Relaxed surfaces of Mn2AlSi (I4/mmm)

Miller indices refer to the conventional cell with roughly a = 3.8 Å, c = 7.0 Å. A slab's termination, or an adsorbate's site, needn't be the most stable one. Unless it was free, the lattice is the bulk crystal's, which may come from another functional.

A (001) slab (4 Al, 8 Mn and 4 Si atoms, net moment 3.5 μB), relaxed in RPBE with the first 8 atoms held:
16
Lattice="3.7822 0 0 0 3.7822 0 0 0 26.8188" pbc="T T F"
Al 1.891 1.891 5.822
Si 0 0 5.982
Mn 1.891 0 7.701
Mn 0 1.891 7.701
Al 0 0 9.473
Si 1.891 1.891 9.473
Mn 1.891 0 11.264
Mn 0 1.891 11.264
Si 0 0 13.083
Al 1.891 1.891 13.059
Mn 1.891 0 14.828
Mn 0 1.891 14.828
Al 0 0 16.604
Si 1.891 1.891 16.576
Mn 1.891 0 18.386
Mn 0 1.891 18.386

A (001) slab with H added as an adsorbate (16 Al, 1 H, 32 Mn and 16 Si atoms, net moment 13.7 μB), relaxed in RPBE with the first 32 atoms held:
65
Lattice="7.5644 0 0 0 7.5644 0 0 0 26.8188" pbc="T T F"
Al 1.891 1.891 5.822
Al 5.673 1.891 5.822
Al 1.891 5.673 5.822
Al 5.673 5.673 5.822
Si 0 0 5.982
Si 3.782 0 5.982
Si 0 3.782 5.982
Si 3.782 3.782 5.982
Mn 1.891 0 7.701
Mn 5.673 0 7.701
Mn 0 1.891 7.701
Mn 3.782 1.891 7.701
Mn 1.891 3.782 7.701
Mn 5.673 3.782 7.701
Mn 0 5.673 7.701
Mn 3.782 5.673 7.701
Al 0 0 9.473
Al 3.782 0 9.473
Si 1.891 1.891 9.473
Si 5.673 1.891 9.473
Al 0 3.782 9.473
Al 3.782 3.782 9.473
Si 1.891 5.673 9.473
Si 5.673 5.673 9.473
Mn 1.891 0 11.264
Mn 5.673 0 11.264
Mn 0 1.891 11.264
Mn 3.782 1.891 11.264
Mn 1.891 3.782 11.264
Mn 5.673 3.782 11.264
Mn 0 5.673 11.264
Mn 3.782 5.673 11.264
Si 0 0 13.086
Si 3.782 0 13.084
Al 1.895 1.895 13.059
Al 5.669 1.895 13.059
Si 0 3.782 13.084
Si 3.782 3.782 13.087
Al 1.895 5.669 13.059
Al 5.669 5.669 13.059
Mn 1.904 0 14.814
Mn 5.66 0 14.814
Mn 0 1.904 14.814
Mn 3.782 1.895 14.836
Mn 1.895 3.782 14.836
Mn 5.669 3.782 14.836
Mn 0 5.66 14.814
Mn 3.782 5.669 14.836
Al 0 0 16.511
Al 3.782 0 16.608
Si 1.891 1.891 16.57
Si 5.673 1.891 16.57
Al 0 3.782 16.608
Al 3.782 3.782 16.63
Si 1.891 5.673 16.57
Si 5.673 5.673 16.57
Mn 1.849 0 18.345
Mn 5.716 0 18.345
Mn 0 1.849 18.345
Mn 0 5.716 18.345
Mn 3.782 1.873 18.404
Mn 1.873 3.782 18.404
Mn 5.691 3.782 18.404
Mn 3.782 5.691 18.404
H 0 0 19.156

A (001) slab with H added as an adsorbate (16 Al, 1 H, 32 Mn and 16 Si atoms, net moment 13.7 μB), relaxed in RPBE with the first 32 atoms held:
65
Lattice="7.5644 0 0 0 7.5644 0 0 0 26.8188" pbc="T T F"
Al 1.891 1.891 5.822
Al 5.673 1.891 5.822
Al 1.891 5.673 5.822
Al 5.673 5.673 5.822
Si 0 0 5.982
Si 3.782 0 5.982
Si 0 3.782 5.982
Si 3.782 3.782 5.982
Mn 1.891 0 7.701
Mn 5.673 0 7.701
Mn 0 1.891 7.701
Mn 3.782 1.891 7.701
Mn 1.891 3.782 7.701
Mn 5.673 3.782 7.701
Mn 0 5.673 7.701
Mn 3.782 5.673 7.701
Al 0 0 9.473
Al 3.782 0 9.473
Si 1.891 1.891 9.473
Si 5.673 1.891 9.473
Al 0 3.782 9.473
Al 3.782 3.782 9.473
Si 1.891 5.673 9.473
Si 5.673 5.673 9.473
Mn 1.891 0 11.264
Mn 5.673 0 11.264
Mn 0 1.891 11.264
Mn 3.782 1.891 11.264
Mn 1.891 3.782 11.264
Mn 5.673 3.782 11.264
Mn 0 5.673 11.264
Mn 3.782 5.673 11.264
Si 3.783 0 13.089
Al 1.893 1.891 13.062
Al 5.672 1.892 13.063
Si 0 3.781 13.089
Si 3.783 3.782 13.088
Al 1.893 5.671 13.062
Al 5.673 5.672 13.062
Si 0.001 7.563 13.087
Mn 1.897 -0.001 14.829
Mn 5.673 0 14.833
Mn 0 1.891 14.833
Mn 3.78 1.891 14.838
Mn 1.893 3.781 14.831
Mn 5.674 3.784 14.838
Mn 0.001 5.667 14.829
Mn 3.784 5.671 14.831
Si 1.884 1.893 16.584
Si 5.668 1.896 16.561
Al 0.008 3.781 16.611
Al 3.779 3.786 16.617
Si 1.895 5.669 16.583
Si 5.671 5.681 16.584
Al 0.014 7.551 16.584
Al 3.784 7.556 16.611
Mn 1.891 0.001 18.387
Mn 5.706 0.013 18.351
Mn 3.781 1.881 18.385
Mn 7.552 1.858 18.351
Mn 1.887 3.772 18.404
Mn 5.683 3.783 18.385
Mn 3.793 5.677 18.404
Mn 7.563 5.673 18.387
H 6.527 1.037 19.514

A (001) slab with N added as an adsorbate (16 Al, 32 Mn, 1 N and 16 Si atoms, net moment 11 μB), relaxed in RPBE with the first 32 atoms held:
65
Lattice="7.5644 0 0 0 7.5644 0 0 0 26.8188" pbc="T T F"
Al 1.891 1.891 5.822
Al 5.673 1.891 5.822
Al 1.891 5.673 5.822
Al 5.673 5.673 5.822
Si 0 0 5.982
Si 3.782 0 5.982
Si 0 3.782 5.982
Si 3.782 3.782 5.982
Mn 1.891 0 7.701
Mn 5.673 0 7.701
Mn 0 1.891 7.701
Mn 3.782 1.891 7.701
Mn 1.891 3.782 7.701
Mn 5.673 3.782 7.701
Mn 0 5.673 7.701
Mn 3.782 5.673 7.701
Al 0 0 9.473
Al 3.782 0 9.473
Si 1.891 1.891 9.473
Si 5.673 1.891 9.473
Al 0 3.782 9.473
Al 3.782 3.782 9.473
Si 1.891 5.673 9.473
Si 5.673 5.673 9.473
Mn 1.891 0 11.264
Mn 5.673 0 11.264
Mn 0 1.891 11.264
Mn 3.782 1.891 11.264
Mn 1.891 3.782 11.264
Mn 5.673 3.782 11.264
Mn 0 5.673 11.264
Mn 3.782 5.673 11.264
Si 0 0 13.089
Si 3.782 0 13.089
Al 1.895 1.895 13.067
Al 5.669 1.895 13.067
Si 0 3.782 13.089
Si 3.782 3.782 13.092
Al 1.895 5.669 13.067
Al 5.669 5.669 13.067
Mn 1.906 0 14.827
Mn 5.658 0 14.827
Mn 0 1.906 14.827
Mn 0 5.658 14.827
Mn 3.782 1.9 14.86
Mn 1.9 3.782 14.86
Mn 5.664 3.782 14.86
Mn 3.782 5.664 14.86
Al 0 0 16.507
Al 3.782 0 16.615
Si 1.886 1.886 16.61
Si 5.679 1.886 16.61
Al 0 3.782 16.615
Si 1.886 5.679 16.61
Si 5.679 5.679 16.61
Al 3.782 3.782 16.676
Mn 1.852 0 18.343
Mn 5.712 0 18.343
Mn 0 1.852 18.343
Mn 0 5.712 18.343
Mn 3.782 1.85 18.444
Mn 1.85 3.782 18.444
Mn 5.715 3.782 18.444
Mn 3.782 5.715 18.444
N 0 0 18.887

A (001) slab with N added as an adsorbate (16 Al, 32 Mn, 1 N and 16 Si atoms, net moment 11 μB), relaxed in RPBE with the first 32 atoms held:
65
Lattice="7.5644 0 0 0 7.5644 0 0 0 26.8188" pbc="T T F"
Al 1.891 1.891 5.822
Al 5.673 1.891 5.822
Al 1.891 5.673 5.822
Al 5.673 5.673 5.822
Si 0 0 5.982
Si 3.782 0 5.982
Si 0 3.782 5.982
Si 3.782 3.782 5.982
Mn 1.891 0 7.701
Mn 5.673 0 7.701
Mn 0 1.891 7.701
Mn 3.782 1.891 7.701
Mn 1.891 3.782 7.701
Mn 5.673 3.782 7.701
Mn 0 5.673 7.701
Mn 3.782 5.673 7.701
Al 0 0 9.473
Al 3.782 0 9.473
Si 1.891 1.891 9.473
Si 5.673 1.891 9.473
Al 0 3.782 9.473
Al 3.782 3.782 9.473
Si 1.891 5.673 9.473
Si 5.673 5.673 9.473
Mn 1.891 0 11.264
Mn 5.673 0 11.264
Mn 0 1.891 11.264
Mn 3.782 1.891 11.264
Mn 1.891 3.782 11.264
Mn 5.673 3.782 11.264
Mn 0 5.673 11.264
Mn 3.782 5.673 11.264
Al 1.891 1.891 13.055
Al 5.673 1.891 13.059
Si 3.788 3.788 13.085
Si 7.559 3.788 13.085
Al 1.891 5.673 13.059
Al 5.673 5.673 13.079
Si 3.788 7.559 13.085
Si 7.559 7.559 13.085
Mn 3.796 1.891 14.814
Mn 7.551 1.891 14.814
Mn 1.891 3.796 14.814
Mn 1.891 7.551 14.814
Mn 5.673 0.002 14.868
Mn 5.673 3.781 14.868
Mn 0.002 5.673 14.868
Mn 3.781 5.673 14.868
Si 1.891 1.891 16.43
Al 0.016 0.016 16.642
Al 3.767 0.016 16.642
Si 5.673 1.891 16.635
Al 0.016 3.767 16.642
Al 3.767 3.767 16.642
Si 1.891 5.673 16.635
Si 5.673 5.673 16.631
Mn 5.673 0.034 18.414
Mn 1.891 0.073 18.433
Mn 0.073 1.891 18.433
Mn 3.71 1.891 18.433
Mn 1.891 3.71 18.433
Mn 5.673 3.748 18.414
Mn 0.034 5.673 18.414
Mn 3.748 5.673 18.414
N 1.891 1.891 19.147

A (001) slab (16 Al, 32 Mn and 16 Si atoms, net moment 14.2 μB), relaxed in RPBE with the first 32 atoms held:
64
Lattice="7.5644 0 0 0 7.5644 0 0 0 26.8188" pbc="T T F"
Al 1.891 1.891 5.822
Al 5.673 1.891 5.822
Al 1.891 5.673 5.822
Al 5.673 5.673 5.822
Si 0 0 5.982
Si 3.782 0 5.982
Si 0 3.782 5.982
Si 3.782 3.782 5.982
Mn 1.891 0 7.701
Mn 5.673 0 7.701
Mn 0 1.891 7.701
Mn 3.782 1.891 7.701
Mn 1.891 3.782 7.701
Mn 5.673 3.782 7.701
Mn 0 5.673 7.701
Mn 3.782 5.673 7.701
Al 0 0 9.473
Al 3.782 0 9.473
Si 1.891 1.891 9.473
Si 5.673 1.891 9.473
Al 0 3.782 9.473
Al 3.782 3.782 9.473
Si 1.891 5.673 9.473
Si 5.673 5.673 9.473
Mn 1.891 0 11.264
Mn 5.673 0 11.264
Mn 0 1.891 11.264
Mn 3.782 1.891 11.264
Mn 1.891 3.782 11.264
Mn 5.673 3.782 11.264
Mn 0 5.673 11.264
Mn 3.782 5.673 11.264
Si 0 0 13.084
Si 3.782 0 13.082
Al 1.891 1.891 13.057
Al 5.674 1.891 13.057
Si 0 3.782 13.082
Si 3.782 3.782 13.079
Al 1.891 5.674 13.057
Al 5.674 5.674 13.057
Mn 1.893 0 14.824
Mn 5.672 0 14.824
Mn 0 1.893 14.824
Mn 3.782 1.893 14.825
Mn 1.893 3.782 14.825
Mn 5.672 3.782 14.825
Mn 0 5.672 14.824
Mn 3.782 5.672 14.825
Al 0 0 16.593
Al 3.782 0 16.597
Si 1.892 1.892 16.57
Si 5.672 1.892 16.57
Al 0 3.782 16.597
Al 3.782 3.782 16.602
Si 1.892 5.672 16.57
Si 5.672 5.672 16.57
Mn 1.889 0 18.369
Mn 5.676 0 18.369
Mn 0 1.889 18.369
Mn 3.782 1.888 18.38
Mn 1.888 3.782 18.38
Mn 5.677 3.782 18.38
Mn 0 5.676 18.369
Mn 3.782 5.677 18.38
